Relaxed structures: P63mc GaN(10-10) on Pna21 MgGeN2(100)

2 cells of GaN(10-10) on 1 of MgGeN2(100), with [0001] along [001]; the film is strained by +3.6% and −0.4% in the plane and −1.2% along its normal. The learned potential PET-MAD placed the film on the substrate, for up to three pairs of terminations. DFT then relaxed up to 6 Å on each side of the interface, with the rest of the substrate held and the rest of the film rigid, and the same atoms of each slab alone.

The interface (28 Ga, 14 Ge, 14 Mg and 56 N atoms), relaxed in r2SCAN+rVV10:
112
Lattice="5.1618 0 0 0 6.5931 0 0 0 50.4" pbc="T T F"
N 0.492 5.69 6.984
Mg 2.482 5.778 7.079
N 0.689 2.592 7.278
Ge 2.422 2.523 7.506
N 3.291 4.041 7.841
Mg 5.158 0.777 7.923
Ge 0.016 4.23 7.868
N 3.08 0.938 8.072
N 0.474 4.229 9.737
N 0.685 0.701 9.947
Ge 2.527 0.809 9.911
Mg 2.58 4.145 9.865
N 3.282 5.895 10.62
Mg 5.161 2.481 10.732
Ge 5.144 5.75 10.677
N 3.063 2.346 10.818
N 0.488 5.648 12.474
Ge 2.541 2.467 12.619
Mg 2.58 5.781 12.557
N 0.681 2.59 12.694
N 3.262 4.004 13.354
Ge 5.122 4.126 13.429
Mg 0 0.812 13.491
N 3.069 0.945 13.573
N 0.488 4.242 15.219
Mg 2.58 4.109 15.302
N 0.681 0.707 15.439
Ge 2.541 0.83 15.364
N 3.262 5.886 16.099
Mg 0 2.484 16.236
Ge 5.122 5.763 16.174
N 3.069 2.351 16.319
N 0.488 5.648 17.964
Mg 2.58 5.781 18.047
Ge 2.541 2.467 18.109
N 0.681 2.59 18.184
N 3.262 4.004 18.844
Ge 5.122 4.126 18.919
Mg 0 0.812 18.981
N 3.069 0.945 19.064
N 0.488 4.243 20.703
Mg 2.574 4.115 20.78
N 0.689 0.692 20.937
Ge 2.547 0.834 20.858
N 3.268 5.882 21.581
Mg 5.158 2.48 21.7
Ge 5.123 5.751 21.67
N 3.067 2.376 21.796
N 0.48 5.61 23.47
Mg 2.577 5.769 23.526
Ge 2.534 2.423 23.59
N 0.676 2.587 23.631
Mg 5.134 0.814 24.448
N 3.25 3.987 24.421
Ge 5.142 4.087 24.416
N 3.066 0.91 24.457
N 0.572 4.151 26.218
Ga 2.505 0.853 26.289
Ga 2.559 4.11 26.278
N 0.584 0.831 26.387
N 3.156 5.763 27.125
N 3.155 2.498 27.179
Ga 5.108 2.457 27.173
Ga 5.111 5.807 27.177
N 0.572 2.501 29.018
Ga 2.526 2.488 29.009
N 0.572 5.763 29.019
Ga 2.527 5.774 28.984
N 3.154 0.829 29.86
Ga 5.113 0.835 29.878
N 3.153 4.136 29.871
Ga 5.105 4.132 29.892
N 0.572 0.836 31.727
Ga 2.53 0.834 31.71
N 0.572 4.133 31.727
Ga 2.53 4.13 31.71
N 3.153 2.483 32.586
Ga 5.111 2.483 32.603
N 3.153 5.78 32.586
Ga 5.111 5.78 32.603
Ga 2.53 2.482 34.434
Ga 2.53 5.778 34.434
N 0.572 2.484 34.451
N 0.572 5.781 34.451
N 3.153 0.835 35.31
Ga 5.111 0.835 35.327
N 3.153 4.132 35.31
Ga 5.111 4.132 35.327
N 0.572 0.836 37.175
Ga 2.53 0.834 37.158
N 0.572 4.133 37.175
Ga 2.53 4.13 37.158
N 3.153 2.483 38.034
N 3.153 5.78 38.034
Ga 5.111 2.483 38.051
Ga 5.111 5.78 38.051
N 0.582 2.482 39.901
Ga 2.548 2.482 39.892
N 0.582 5.779 39.901
Ga 2.548 5.779 39.892
N 3.151 0.834 40.75
Ga 5.097 0.834 40.72
N 3.151 4.13 40.75
Ga 5.097 4.131 40.72
N 0.602 0.833 42.631
N 0.602 4.13 42.631
Ga 2.556 0.834 42.68
Ga 2.556 4.131 42.68
Ga 4.968 2.482 43.197
Ga 4.968 5.778 43.197
N 3.166 2.482 43.423
N 3.166 5.779 43.423

The strained slab of P63mc GaN(10-10) alone (28 Ga and 28 N atoms), relaxed in r2SCAN+rVV10:
56
Lattice="5.1618 0 0 0 6.5931 0 0 0 30.24" pbc="T T F"
N 0.589 0.835 6.59
N 0.589 4.132 6.59
Ga 2.392 0.835 6.794
Ga 2.392 4.131 6.794
Ga 5.141 2.483 7.319
Ga 5.141 5.78 7.318
N 3.186 2.483 7.371
N 3.187 5.78 7.371
N 0.574 2.484 9.256
Ga 2.517 2.483 9.275
N 0.573 5.78 9.257
Ga 2.516 5.78 9.275
N 3.164 0.835 10.1
Ga 5.129 0.836 10.108
N 3.164 4.132 10.1
Ga 5.129 4.132 10.108
N 0.575 0.837 11.967
Ga 2.533 0.834 11.95
N 0.575 4.133 11.967
Ga 2.533 4.131 11.95
N 3.156 2.484 12.826
Ga 5.114 2.484 12.843
N 3.156 5.78 12.826
Ga 5.114 5.781 12.843
N 0.575 2.485 14.691
Ga 2.533 2.482 14.674
N 0.575 5.781 14.691
Ga 2.533 5.779 14.674
N 3.156 0.836 15.55
Ga 5.114 0.836 15.567
N 3.156 4.132 15.55
Ga 5.114 4.132 15.567
N 0.575 0.837 17.415
Ga 2.533 0.834 17.398
N 0.575 4.133 17.415
Ga 2.533 4.131 17.398
N 3.156 2.484 18.274
Ga 5.114 2.484 18.291
N 3.156 5.78 18.274
Ga 5.114 5.781 18.291
N 0.585 2.482 20.141
Ga 2.551 2.483 20.133
N 0.585 5.779 20.141
Ga 2.551 5.779 20.133
N 3.154 0.834 20.99
Ga 5.1 0.835 20.96
N 3.154 4.131 20.99
Ga 5.1 4.131 20.96
N 0.605 0.834 22.871
Ga 2.559 0.835 22.92
N 0.605 4.131 22.871
Ga 2.559 4.131 22.92
Ga 4.971 2.482 23.438
Ga 4.971 5.779 23.438
N 3.169 2.483 23.664
N 3.169 5.779 23.664
